Relaxed structures from a DFT study of the reaction GeH3C4H9(g) → GeH2C4H9* + H* (dissociative adsorption) at two neighbouring rebonded atoms at a step's foot (bare Si and bare Si) on otherwise H-covered Si(001)-2×1 with rebonded SB steps

They can include metastable forms and reference structures, such as a clean host or a free molecule. Learned potentials proposed many of the starting structures, and made any amorphous part.

A slab (C4GeH102Si204), relaxed in r2SCAN+rVV10 with the first 128 atoms held:
311
Lattice="15.3748 0 0 0 30.7495 0 0 0 27.5" pbc="T T F"
H 1.922 0.789 6
H 5.766 0.789 6
H 9.609 0.789 6
H 13.453 0.789 6
H 1.922 3.055 6
H 5.766 3.055 6
H 9.609 3.055 6
H 13.453 3.055 6
H 1.922 4.633 6
H 5.766 4.633 6
H 9.609 4.633 6
H 13.453 4.633 6
H 1.922 6.899 6
H 5.766 6.899 6
H 9.609 6.899 6
H 13.453 6.899 6
H 1.922 8.476 6
H 5.766 8.476 6
H 9.609 8.476 6
H 13.453 8.476 6
H 1.922 10.742 6
H 5.766 10.742 6
H 9.609 10.742 6
H 13.453 10.742 6
H 1.922 12.32 6
H 5.766 12.32 6
H 9.609 12.32 6
H 13.453 12.32 6
H 1.922 14.586 6
H 5.766 14.586 6
H 9.609 14.586 6
H 13.453 14.586 6
H 1.922 16.164 6
H 5.766 16.164 6
H 9.609 16.164 6
H 13.453 16.164 6
H 1.922 18.43 6
H 5.766 18.43 6
H 9.609 18.43 6
H 13.453 18.43 6
H 1.922 20.007 6
H 5.766 20.007 6
H 9.609 20.007 6
H 13.453 20.007 6
H 1.922 22.273 6
H 5.766 22.273 6
H 9.609 22.273 6
H 13.453 22.273 6
H 1.922 23.851 6
H 5.766 23.851 6
H 9.609 23.851 6
H 13.453 23.851 6
H 1.922 26.117 6
H 5.766 26.117 6
H 9.609 26.117 6
H 13.453 26.117 6
H 1.922 27.695 6
H 5.766 27.695 6
H 9.609 27.695 6
H 13.453 27.695 6
H 1.922 29.961 6
H 5.766 29.961 6
H 9.609 29.961 6
H 13.453 29.961 6
Si 1.922 1.922 6.968
Si 5.766 1.922 6.968
Si 9.609 1.922 6.968
Si 13.453 1.922 6.968
Si 1.922 5.766 6.968
Si 5.766 5.766 6.968
Si 9.609 5.766 6.968
Si 13.453 5.766 6.968
Si 1.922 9.609 6.968
Si 5.766 9.609 6.968
Si 9.609 9.609 6.968
Si 13.453 9.609 6.968
Si 1.922 13.453 6.968
Si 5.766 13.453 6.968
Si 9.609 13.453 6.968
Si 13.453 13.453 6.968
Si 1.922 17.297 6.968
Si 5.766 17.297 6.968
Si 9.609 17.297 6.968
Si 13.453 17.297 6.968
Si 1.922 21.14 6.968
Si 5.766 21.14 6.968
Si 9.609 21.14 6.968
Si 13.453 21.14 6.968
Si 1.922 24.984 6.968
Si 5.766 24.984 6.968
Si 9.609 24.984 6.968
Si 13.453 24.984 6.968
Si 1.922 28.828 6.968
Si 5.766 28.828 6.968
Si 9.609 28.828 6.968
Si 13.453 28.828 6.968
Si 0 1.922 8.327
Si 3.844 1.922 8.327
Si 7.687 1.922 8.327
Si 11.531 1.922 8.327
Si 0 5.766 8.327
Si 3.844 5.766 8.327
Si 7.687 5.766 8.327
Si 11.531 5.766 8.327
Si 0 9.609 8.327
Si 3.844 9.609 8.327
Si 7.687 9.609 8.327
Si 11.531 9.609 8.327
Si 0 13.453 8.327
Si 3.844 13.453 8.327
Si 7.687 13.453 8.327
Si 11.531 13.453 8.327
Si 0 17.297 8.327
Si 3.844 17.297 8.327
Si 7.687 17.297 8.327
Si 11.531 17.297 8.327
Si 0 21.14 8.327
Si 3.844 21.14 8.327
Si 7.687 21.14 8.327
Si 11.531 21.14 8.327
Si 0 24.984 8.327
Si 3.844 24.984 8.327
Si 7.687 24.984 8.327
Si 11.531 24.984 8.327
Si 0 28.828 8.327
Si 3.844 28.828 8.327
Si 7.687 28.828 8.327
Si 11.531 28.828 8.327
Si 3.842 3.844 9.63
Si 7.689 3.844 9.63
Si 11.532 3.844 9.629
Si 15.373 3.844 9.629
Si 3.855 11.525 9.617
Si 7.68 11.528 9.614
Si 11.562 11.528 9.616
Si 15.343 11.527 9.619
Si 3.863 26.91 9.616
Si 7.668 26.911 9.616
Si 11.551 26.911 9.615
Si 15.355 26.911 9.615
Si 3.864 15.38 9.669
Si 7.666 15.379 9.668
Si 11.56 15.38 9.669
Si 15.345 15.379 9.669
Si 3.876 19.218 9.711
Si 7.656 19.218 9.711
Si 11.566 19.218 9.709
Si 15.342 19.218 9.71
Si 3.869 23.056 9.669
Si 7.663 23.056 9.669
Si 11.556 23.056 9.668
Si 15.35 23.056 9.668
Si 3.836 7.715 9.789
Si 7.695 7.718 9.791
Si 11.542 7.715 9.794
Si 15.363 7.72 9.799
Si 3.845 30.719 9.795
Si 7.686 30.719 9.795
Si 11.533 30.719 9.794
Si 15.372 30.719 9.795
Si 1.92 3.844 10.944
Si 5.765 3.839 10.942
Si 9.61 3.847 10.945
Si 13.452 3.848 10.946
Si 1.913 11.494 10.87
Si 9.62 11.499 10.87
Si 5.772 11.586 10.947
Si 1.922 26.939 10.869
Si 9.61 26.94 10.869
Si 13.448 11.562 10.977
Si 1.918 15.377 10.953
Si 9.612 15.379 10.954
Si 1.922 19.217 11.006
Si 9.611 19.219 11.004
Si 1.922 23.055 10.953
Si 9.61 23.056 10.953
Si 5.766 26.856 10.958
Si 13.453 26.857 10.958
Si 5.766 15.433 11.067
Si 13.451 15.412 11.081
Si 5.766 23.008 11.073
Si 13.453 23.008 11.072
Si 1.917 7.759 11.233
Si 5.764 7.756 11.222
Si 9.618 7.768 11.229
Si 5.766 19.218 11.174
Si 13.454 19.215 11.173
Si 1.921 30.679 11.234
Si 5.765 30.657 11.245
Si 9.61 30.68 11.235
Si 13.452 30.661 11.246
Si 13.449 7.807 11.262
Si 1.908 13.39 12.163
Si 9.646 13.394 12.167
Si 1.922 25.042 12.161
Si 9.61 25.043 12.161
Si 5.752 13.475 12.334
Si 1.92 17.266 12.304
Si 9.617 17.269 12.301
Si 1.922 21.166 12.303
Si 9.611 21.167 12.303
Si 5.766 24.966 12.338
Si 13.453 24.966 12.337
Si 1.92 2.01 12.429
Si 5.764 2.001 12.427
Si 9.612 2.012 12.429
Si 13.452 2.007 12.427
Si 1.918 5.679 12.427
Si 5.762 5.678 12.426
Si 9.613 5.687 12.426
Si 13.452 5.696 12.419
Si 13.429 13.455 12.35
Si 1.905 9.847 12.529
Si 5.732 9.849 12.531
Si 9.769 9.848 12.523
Si 1.922 28.587 12.525
Si 9.61 28.588 12.526
Si 13.363 9.895 12.604
Si 5.765 17.271 12.557
Si 13.453 17.267 12.551
Si 5.766 21.164 12.556
Si 13.454 21.163 12.554
Si 5.766 28.556 12.56
Si 13.453 28.558 12.559
Si 7.763 10.683 13.452
Si 7.754 13.188 13.54
Si 3.844 2.637 13.641
Si 7.686 2.636 13.639
Si 11.533 2.645 13.644
Si 15.372 2.641 13.642
Si 3.841 5.048 13.64
Si 7.688 5.047 13.634
Si 11.536 5.058 13.64
Si 15.368 5.053 13.639
Si 0.048 13.119 13.568
Si 3.773 13.137 13.566
Si 11.468 13.053 13.606
Si 0.062 25.302 13.567
Si 3.781 25.302 13.567
Si 7.75 25.303 13.567
Si 11.469 25.303 13.567
Si 3.81 10.641 13.734
Si 15.363 10.614 13.732
Si 0.024 27.801 13.736
Si 3.82 27.801 13.736
Si 7.712 27.801 13.736
Si 11.508 27.802 13.736
Si 0.113 17.176 13.803
Si 3.727 17.179 13.804
Si 7.809 17.188 13.797
Si 11.421 17.174 13.803
Si 0.115 21.254 13.803
Si 3.728 21.255 13.804
Si 7.805 21.256 13.803
Si 11.418 21.255 13.803
Si 11.509 10.504 14.075
Si 10.853 15.043 14.879
Si 0.703 15.058 14.896
Si 3.124 15.068 14.902
Si 8.434 15.088 14.905
Si 0.711 23.368 14.899
Si 3.132 23.368 14.9
Si 8.401 23.369 14.9
Si 10.821 23.368 14.899
H -0.001 2.115 15.04
H 3.844 2.113 15.04
H 7.686 2.118 15.04
H 11.531 2.118 15.042
H 3.846 5.576 15.038
H 7.68 5.565 15.037
H 11.531 5.596 15.035
H 15.373 5.577 15.037
Si 0.713 19.215 14.979
Si 3.128 19.217 14.98
Si 8.408 19.22 14.981
Si 10.823 19.214 14.977
H 0.043 10.14 15.149
H 3.831 10.141 15.141
H 7.748 10.202 15.081
H 0.04 28.293 15.146
H 3.804 28.292 15.146
H 7.727 28.293 15.146
H 11.492 28.293 15.146
H 8.998 8.033 15.273
Ge 8.319 9.081 16.139
H 9.31 11.942 16.191
H 0.227 15.068 16.313
H 3.613 15.065 16.315
H 7.928 15.08 16.312
H 11.313 15.084 16.302
H 0.228 23.368 16.313
H 3.616 23.368 16.314
H 7.917 23.369 16.314
H 11.305 23.369 16.313
H 0.222 19.217 16.39
H 3.621 19.217 16.39
H 7.912 19.217 16.39
H 11.313 19.218 16.389
H 6.985 8.581 16.685
H 6.992 11.511 17.012
H 10.466 9.908 17.05
C 9.166 11.64 17.238
C 9.435 10.134 17.331
H 7.572 13.062 17.608
C 7.74 11.985 17.655
H 11.203 12.194 17.743
H 10.017 13.477 18.011
C 10.186 12.4 18.08
H 9.254 9.778 18.352
H 7.551 11.659 18.682
H 10.109 12.113 19.133

A slab (C4GeH102Si204), relaxed in r2SCAN+rVV10 with the first 128 atoms held:
311
Lattice="15.3748 0 0 0 30.7495 0 0 0 27.5" pbc="T T F"
H 1.922 0.789 6
H 5.766 0.789 6
H 9.609 0.789 6
H 13.453 0.789 6
H 1.922 3.055 6
H 5.766 3.055 6
H 9.609 3.055 6
H 13.453 3.055 6
H 1.922 4.633 6
H 5.766 4.633 6
H 9.609 4.633 6
H 13.453 4.633 6
H 1.922 6.899 6
H 5.766 6.899 6
H 9.609 6.899 6
H 13.453 6.899 6
H 1.922 8.476 6
H 5.766 8.476 6
H 9.609 8.476 6
H 13.453 8.476 6
H 1.922 10.742 6
H 5.766 10.742 6
H 9.609 10.742 6
H 13.453 10.742 6
H 1.922 12.32 6
H 5.766 12.32 6
H 9.609 12.32 6
H 13.453 12.32 6
H 1.922 14.586 6
H 5.766 14.586 6
H 9.609 14.586 6
H 13.453 14.586 6
H 1.922 16.164 6
H 5.766 16.164 6
H 9.609 16.164 6
H 13.453 16.164 6
H 1.922 18.43 6
H 5.766 18.43 6
H 9.609 18.43 6
H 13.453 18.43 6
H 1.922 20.007 6
H 5.766 20.007 6
H 9.609 20.007 6
H 13.453 20.007 6
H 1.922 22.273 6
H 5.766 22.273 6
H 9.609 22.273 6
H 13.453 22.273 6
H 1.922 23.851 6
H 5.766 23.851 6
H 9.609 23.851 6
H 13.453 23.851 6
H 1.922 26.117 6
H 5.766 26.117 6
H 9.609 26.117 6
H 13.453 26.117 6
H 1.922 27.695 6
H 5.766 27.695 6
H 9.609 27.695 6
H 13.453 27.695 6
H 1.922 29.961 6
H 5.766 29.961 6
H 9.609 29.961 6
H 13.453 29.961 6
Si 1.922 1.922 6.968
Si 5.766 1.922 6.968
Si 9.609 1.922 6.968
Si 13.453 1.922 6.968
Si 1.922 5.766 6.968
Si 5.766 5.766 6.968
Si 9.609 5.766 6.968
Si 13.453 5.766 6.968
Si 1.922 9.609 6.968
Si 5.766 9.609 6.968
Si 9.609 9.609 6.968
Si 13.453 9.609 6.968
Si 1.922 13.453 6.968
Si 5.766 13.453 6.968
Si 9.609 13.453 6.968
Si 13.453 13.453 6.968
Si 1.922 17.297 6.968
Si 5.766 17.297 6.968
Si 9.609 17.297 6.968
Si 13.453 17.297 6.968
Si 1.922 21.14 6.968
Si 5.766 21.14 6.968
Si 9.609 21.14 6.968
Si 13.453 21.14 6.968
Si 1.922 24.984 6.968
Si 5.766 24.984 6.968
Si 9.609 24.984 6.968
Si 13.453 24.984 6.968
Si 1.922 28.828 6.968
Si 5.766 28.828 6.968
Si 9.609 28.828 6.968
Si 13.453 28.828 6.968
Si 0 1.922 8.327
Si 3.844 1.922 8.327
Si 7.687 1.922 8.327
Si 11.531 1.922 8.327
Si 0 5.766 8.327
Si 3.844 5.766 8.327
Si 7.687 5.766 8.327
Si 11.531 5.766 8.327
Si 0 9.609 8.327
Si 3.844 9.609 8.327
Si 7.687 9.609 8.327
Si 11.531 9.609 8.327
Si 0 13.453 8.327
Si 3.844 13.453 8.327
Si 7.687 13.453 8.327
Si 11.531 13.453 8.327
Si 0 17.297 8.327
Si 3.844 17.297 8.327
Si 7.687 17.297 8.327
Si 11.531 17.297 8.327
Si 0 21.14 8.327
Si 3.844 21.14 8.327
Si 7.687 21.14 8.327
Si 11.531 21.14 8.327
Si 0 24.984 8.327
Si 3.844 24.984 8.327
Si 7.687 24.984 8.327
Si 11.531 24.984 8.327
Si 0 28.828 8.327
Si 3.844 28.828 8.327
Si 7.687 28.828 8.327
Si 11.531 28.828 8.327
Si 0.001 3.844 9.63
Si 3.845 3.844 9.629
Si 7.686 3.844 9.629
Si 11.529 3.844 9.63
Si 3.876 11.527 9.619
Si 7.66 11.526 9.618
Si 11.538 11.528 9.614
Si 15.364 11.524 9.617
Si 3.863 26.911 9.615
Si 7.668 26.911 9.615
Si 11.551 26.911 9.616
Si 15.355 26.911 9.616
Si 3.874 15.379 9.669
Si 7.659 15.381 9.669
Si 11.553 15.38 9.668
Si 15.355 15.381 9.668
Si 3.877 19.218 9.71
Si 7.654 19.218 9.71
Si 11.564 19.218 9.711
Si 15.342 19.218 9.711
Si 3.869 23.056 9.668
Si 7.662 23.056 9.668
Si 11.556 23.056 9.669
Si 15.35 23.056 9.669
Si 0.006 7.716 9.79
Si 3.854 7.72 9.798
Si 7.676 7.715 9.793
Si 11.524 7.718 9.791
Si 3.846 30.719 9.795
Si 7.685 30.719 9.795
Si 11.532 30.719 9.795
Si 15.373 30.719 9.795
Si 1.923 3.844 10.944
Si 5.766 3.847 10.946
Si 9.607 3.845 10.944
Si 13.453 3.841 10.942
Si 1.931 11.495 10.869
Si 9.602 11.499 10.877
Si 13.446 11.588 10.948
Si 1.922 26.939 10.869
Si 9.609 26.94 10.869
Si 5.771 11.562 10.976
Si 1.926 15.378 10.953
Si 9.606 15.38 10.952
Si 1.923 19.217 11.006
Si 9.609 19.219 11.005
Si 1.922 23.055 10.953
Si 9.609 23.056 10.953
Si 5.765 26.857 10.958
Si 13.453 26.857 10.958
Si 5.768 15.412 11.081
Si 13.454 15.435 11.066
Si 5.765 23.008 11.072
Si 13.453 23.009 11.073
Si 1.926 7.759 11.233
Si 9.601 7.765 11.227
Si 13.453 7.758 11.224
Si 5.765 19.216 11.173
Si 13.453 19.218 11.174
Si 1.922 30.679 11.234
Si 5.766 30.661 11.246
Si 9.608 30.681 11.235
Si 13.452 30.659 11.246
Si 5.767 7.804 11.259
Si 1.936 13.39 12.163
Si 9.572 13.398 12.167
Si 1.922 25.043 12.161
Si 9.609 25.044 12.161
Si 13.465 13.478 12.332
Si 1.925 17.267 12.303
Si 9.605 17.269 12.301
Si 1.922 21.167 12.303
Si 9.608 21.168 12.303
Si 5.766 24.966 12.337
Si 13.453 24.966 12.338
Si 1.923 2.01 12.428
Si 5.766 2.006 12.427
Si 9.607 2.013 12.43
Si 13.452 2.003 12.428
Si 1.924 5.679 12.427
Si 5.766 5.695 12.418
Si 9.603 5.685 12.422
Si 13.454 5.679 12.426
Si 5.789 13.455 12.351
Si 1.938 9.847 12.527
Si 9.451 9.838 12.531
Si 13.484 9.852 12.536
Si 1.922 28.588 12.525
Si 9.609 28.589 12.526
Si 5.85 9.89 12.598
Si 5.767 17.267 12.551
Si 13.454 17.272 12.558
Si 5.765 21.163 12.554
Si 13.453 21.164 12.556
Si 5.765 28.558 12.559
Si 13.453 28.557 12.56
Si 11.452 10.69 13.453
Si 11.463 13.187 13.536
Si -0.001 2.638 13.641
Si 3.846 2.641 13.641
Si 7.685 2.646 13.644
Si 11.531 2.642 13.641
Si 0.002 5.049 13.64
Si 3.85 5.052 13.638
Si 7.681 5.059 13.639
Si 11.527 5.054 13.635
Si 0.071 13.139 13.565
Si 3.796 13.118 13.568
Si 7.751 13.059 13.608
Si 0.063 25.303 13.567
Si 3.782 25.303 13.567
Si 7.749 25.303 13.567
Si 11.468 25.303 13.567
Si 0.034 10.644 13.733
Si 3.854 10.613 13.731
Si 0.024 27.801 13.736
Si 3.82 27.801 13.736
Si 7.711 27.802 13.736
Si 11.507 27.802 13.736
Si 0.118 17.18 13.803
Si 3.732 17.177 13.803
Si 7.8 17.178 13.801
Si 11.412 17.185 13.801
Si 0.116 21.255 13.803
Si 3.729 21.255 13.803
Si 7.802 21.256 13.803
Si 11.415 21.257 13.803
Si 7.703 10.491 14.069
Si 0.72 15.069 14.901
Si 3.142 15.058 14.895
Si 8.37 15.051 14.878
Si 10.79 15.083 14.908
Si 0.712 23.369 14.9
Si 3.133 23.368 14.899
Si 8.398 23.369 14.899
Si 10.818 23.37 14.9
H -0.001 2.114 15.04
H 3.844 2.115 15.039
H 7.687 2.118 15.042
H 11.531 2.122 15.041
H 3.845 5.577 15.037
H 7.687 5.6 15.032
H 11.531 5.583 15.033
H 15.372 5.576 15.038
Si 0.717 19.218 14.98
Si 3.132 19.215 14.978
Si 8.397 19.216 14.977
Si 10.812 19.221 14.981
H 0.017 10.143 15.141
H 3.801 10.14 15.147
H 11.435 10.164 15.075
H 0.04 28.293 15.146
H 3.804 28.293 15.146
H 7.727 28.293 15.146
H 11.491 28.293 15.146
H 9.496 11.975 16.158
H 0.232 15.065 16.313
H 3.617 15.068 16.312
H 7.911 15.096 16.302
H 11.293 15.056 16.317
H 0.228 23.368 16.314
H 3.616 23.368 16.313
H 7.914 23.369 16.313
H 11.303 23.369 16.314
H 0.223 19.217 16.39
H 3.623 19.218 16.389
H 7.906 19.219 16.388
H 11.307 19.218 16.391
H 10.059 8.631 16.454
Ge 10.846 9.923 16.585
C 9.815 11.49 17.085
H 7.34 12.696 17.173
H 12.181 9.711 17.293
H 8.028 10.353 17.391
H 10.475 12.183 17.616
C 8.603 11.109 17.941
C 7.704 12.327 18.134
H 8.248 13.14 18.624
H 6.84 12.078 18.752
H 9.644 9.619 19.158
C 9.035 10.521 19.281
H 8.169 10.244 19.885
H 9.623 11.246 19.851

A slab (C4GeH102Si204), relaxed in r2SCAN+rVV10 with the first 128 atoms held:
311
Lattice="15.3748 0 0 0 30.7495 0 0 0 27.5" pbc="T T F"
H 1.922 0.789 6
H 5.766 0.789 6
H 9.609 0.789 6
H 13.453 0.789 6
H 1.922 3.055 6
H 5.766 3.055 6
H 9.609 3.055 6
H 13.453 3.055 6
H 1.922 4.633 6
H 5.766 4.633 6
H 9.609 4.633 6
H 13.453 4.633 6
H 1.922 6.899 6
H 5.766 6.899 6
H 9.609 6.899 6
H 13.453 6.899 6
H 1.922 8.476 6
H 5.766 8.476 6
H 9.609 8.476 6
H 13.453 8.476 6
H 1.922 10.742 6
H 5.766 10.742 6
H 9.609 10.742 6
H 13.453 10.742 6
H 1.922 12.32 6
H 5.766 12.32 6
H 9.609 12.32 6
H 13.453 12.32 6
H 1.922 14.586 6
H 5.766 14.586 6
H 9.609 14.586 6
H 13.453 14.586 6
H 1.922 16.164 6
H 5.766 16.164 6
H 9.609 16.164 6
H 13.453 16.164 6
H 1.922 18.43 6
H 5.766 18.43 6
H 9.609 18.43 6
H 13.453 18.43 6
H 1.922 20.007 6
H 5.766 20.007 6
H 9.609 20.007 6
H 13.453 20.007 6
H 1.922 22.273 6
H 5.766 22.273 6
H 9.609 22.273 6
H 13.453 22.273 6
H 1.922 23.851 6
H 5.766 23.851 6
H 9.609 23.851 6
H 13.453 23.851 6
H 1.922 26.117 6
H 5.766 26.117 6
H 9.609 26.117 6
H 13.453 26.117 6
H 1.922 27.695 6
H 5.766 27.695 6
H 9.609 27.695 6
H 13.453 27.695 6
H 1.922 29.961 6
H 5.766 29.961 6
H 9.609 29.961 6
H 13.453 29.961 6
Si 1.922 1.922 6.968
Si 5.766 1.922 6.968
Si 9.609 1.922 6.968
Si 13.453 1.922 6.968
Si 1.922 5.766 6.968
Si 5.766 5.766 6.968
Si 9.609 5.766 6.968
Si 13.453 5.766 6.968
Si 1.922 9.609 6.968
Si 5.766 9.609 6.968
Si 9.609 9.609 6.968
Si 13.453 9.609 6.968
Si 1.922 13.453 6.968
Si 5.766 13.453 6.968
Si 9.609 13.453 6.968
Si 13.453 13.453 6.968
Si 1.922 17.297 6.968
Si 5.766 17.297 6.968
Si 9.609 17.297 6.968
Si 13.453 17.297 6.968
Si 1.922 21.14 6.968
Si 5.766 21.14 6.968
Si 9.609 21.14 6.968
Si 13.453 21.14 6.968
Si 1.922 24.984 6.968
Si 5.766 24.984 6.968
Si 9.609 24.984 6.968
Si 13.453 24.984 6.968
Si 1.922 28.828 6.968
Si 5.766 28.828 6.968
Si 9.609 28.828 6.968
Si 13.453 28.828 6.968
Si 0 1.922 8.327
Si 3.844 1.922 8.327
Si 7.687 1.922 8.327
Si 11.531 1.922 8.327
Si 0 5.766 8.327
Si 3.844 5.766 8.327
Si 7.687 5.766 8.327
Si 11.531 5.766 8.327
Si 0 9.609 8.327
Si 3.844 9.609 8.327
Si 7.687 9.609 8.327
Si 11.531 9.609 8.327
Si 0 13.453 8.327
Si 3.844 13.453 8.327
Si 7.687 13.453 8.327
Si 11.531 13.453 8.327
Si 0 17.297 8.327
Si 3.844 17.297 8.327
Si 7.687 17.297 8.327
Si 11.531 17.297 8.327
Si 0 21.14 8.327
Si 3.844 21.14 8.327
Si 7.687 21.14 8.327
Si 11.531 21.14 8.327
Si 0 24.984 8.327
Si 3.844 24.984 8.327
Si 7.687 24.984 8.327
Si 11.531 24.984 8.327
Si 0 28.828 8.327
Si 3.844 28.828 8.327
Si 7.687 28.828 8.327
Si 11.531 28.828 8.327
Si 0.001 3.844 9.63
Si 3.845 3.844 9.629
Si 7.686 3.844 9.629
Si 11.529 3.844 9.63
Si 3.876 11.527 9.618
Si 7.662 11.526 9.62
Si 11.536 11.528 9.615
Si 15.367 11.525 9.615
Si 3.863 26.911 9.615
Si 7.668 26.911 9.615
Si 11.551 26.911 9.616
Si 15.355 26.911 9.616
Si 3.874 15.379 9.669
Si 7.659 15.38 9.669
Si 11.553 15.38 9.668
Si 15.355 15.381 9.668
Si 3.877 19.218 9.71
Si 7.654 19.218 9.71
Si 11.564 19.218 9.711
Si 15.343 19.218 9.711
Si 3.869 23.056 9.668
Si 7.662 23.056 9.668
Si 11.556 23.056 9.669
Si 15.35 23.056 9.669
Si 0.007 7.715 9.789
Si 3.854 7.719 9.798
Si 7.677 7.716 9.795
Si 11.521 7.719 9.793
Si 3.846 30.719 9.794
Si 7.685 30.719 9.794
Si 11.533 30.719 9.795
Si 15.373 30.719 9.795
Si 1.923 3.844 10.944
Si 5.766 3.848 10.946
Si 9.607 3.846 10.944
Si 13.453 3.84 10.943
Si 1.932 11.495 10.869
Si 9.603 11.491 10.885
Si 13.449 11.593 10.941
Si 1.922 26.939 10.869
Si 9.609 26.94 10.869
Si 5.77 11.563 10.974
Si 1.927 15.378 10.953
Si 9.607 15.378 10.952
Si 1.923 19.217 11.006
Si 9.609 19.218 11.005
Si 1.922 23.055 10.953
Si 9.609 23.056 10.953
Si 5.765 26.857 10.958
Si 13.453 26.857 10.958
Si 5.767 15.412 11.08
Si 13.454 15.436 11.066
Si 5.765 23.008 11.072
Si 13.453 23.009 11.073
Si 1.926 7.758 11.233
Si 9.599 7.769 11.235
Si 13.453 7.756 11.22
Si 5.765 19.216 11.173
Si 13.453 19.219 11.174
Si 1.922 30.679 11.234
Si 5.766 30.66 11.245
Si 9.609 30.68 11.235
Si 13.452 30.659 11.245
Si 5.767 7.804 11.259
Si 1.937 13.39 12.162
Si 9.574 13.395 12.167
Si 1.922 25.043 12.161
Si 9.609 25.043 12.161
Si 5.789 13.456 12.349
Si 13.468 13.478 12.331
Si 1.925 17.266 12.304
Si 9.604 17.268 12.301
Si 1.922 21.167 12.304
Si 9.608 21.167 12.303
Si 5.766 24.966 12.337
Si 13.453 24.966 12.338
Si 1.923 2.01 12.429
Si 5.766 2.005 12.426
Si 9.607 2.012 12.429
Si 13.452 2.003 12.428
Si 1.925 5.679 12.427
Si 5.766 5.695 12.42
Si 9.603 5.685 12.424
Si 13.454 5.679 12.426
Si 1.937 9.847 12.527
Si 13.488 9.854 12.52
Si 1.922 28.588 12.525
Si 9.609 28.588 12.525
Si 9.444 9.841 12.554
Si 5.847 9.892 12.593
Si 5.767 17.267 12.551
Si 13.455 17.272 12.558
Si 5.765 21.163 12.554
Si 13.453 21.164 12.556
Si 5.765 28.558 12.559
Si 13.453 28.557 12.56
Si 11.464 10.69 13.458
Si 11.466 13.186 13.536
Si -0.001 2.638 13.641
Si 3.846 2.641 13.641
Si 7.685 2.642 13.642
Si 11.531 2.641 13.641
Si 0.002 5.049 13.64
Si 3.85 5.052 13.639
Si 7.682 5.053 13.64
Si 11.527 5.053 13.635
Si 0.072 13.139 13.564
Si 3.796 13.118 13.566
Si 7.75 13.057 13.605
Si 0.063 25.303 13.567
Si 3.782 25.303 13.567
Si 7.749 25.303 13.567
Si 11.468 25.303 13.567
Si 0.031 10.643 13.729
Si 3.853 10.612 13.729
Si 0.024 27.801 13.736
Si 3.82 27.801 13.736
Si 7.711 27.802 13.736
Si 11.507 27.802 13.736
Si 0.119 17.18 13.804
Si 3.732 17.176 13.803
Si 7.801 17.176 13.802
Si 11.412 17.187 13.8
Si 0.116 21.255 13.804
Si 3.729 21.254 13.803
Si 7.802 21.255 13.803
Si 11.415 21.257 13.803
Si 7.68 10.5 14.082
Si 8.369 15.045 14.878
Si 0.722 15.068 14.901
Si 3.144 15.056 14.895
Si 10.789 15.085 14.905
Si 0.712 23.369 14.9
Si 3.133 23.368 14.899
Si 8.398 23.369 14.899
Si 10.818 23.37 14.9
H -0.001 2.114 15.04
H 3.844 2.115 15.039
H 7.687 2.114 15.04
H 11.531 2.121 15.041
H 3.845 5.577 15.037
H 7.688 5.58 15.038
H 11.531 5.582 15.034
H 15.372 5.576 15.038
Si 0.717 19.218 14.98
Si 3.132 19.215 14.979
Si 8.397 19.215 14.977
Si 10.812 19.221 14.981
H 0.005 10.141 15.136
H 3.803 10.137 15.145
H 11.668 10.13 15.057
H 0.04 28.293 15.146
H 3.804 28.293 15.146
H 7.727 28.293 15.146
H 11.491 28.293 15.146
H 9.964 8.674 16.096
H 9.231 11.707 16.237
H 0.233 15.063 16.314
H 3.623 15.064 16.311
H 7.91 15.089 16.301
H 11.296 15.059 16.312
H 0.229 23.368 16.314
H 3.616 23.368 16.313
H 7.914 23.369 16.313
H 11.302 23.369 16.314
H 0.223 19.217 16.39
H 3.623 19.218 16.39
H 7.907 19.218 16.388
H 11.307 19.218 16.39
Ge 10.858 9.844 16.455
H 10.805 12.314 16.771
C 10.053 11.539 16.941
H 12.052 9.429 17.312
H 7.699 10.522 17.925
H 8.042 13.1 18.026
C 9.535 11.575 18.384
H 8.969 9.467 18.546
H 9.625 13.75 18.461
C 8.523 10.462 18.64
C 8.918 12.943 18.662
H 10.386 11.437 19.062
H 8.108 10.536 19.647
H 8.598 13.021 19.703
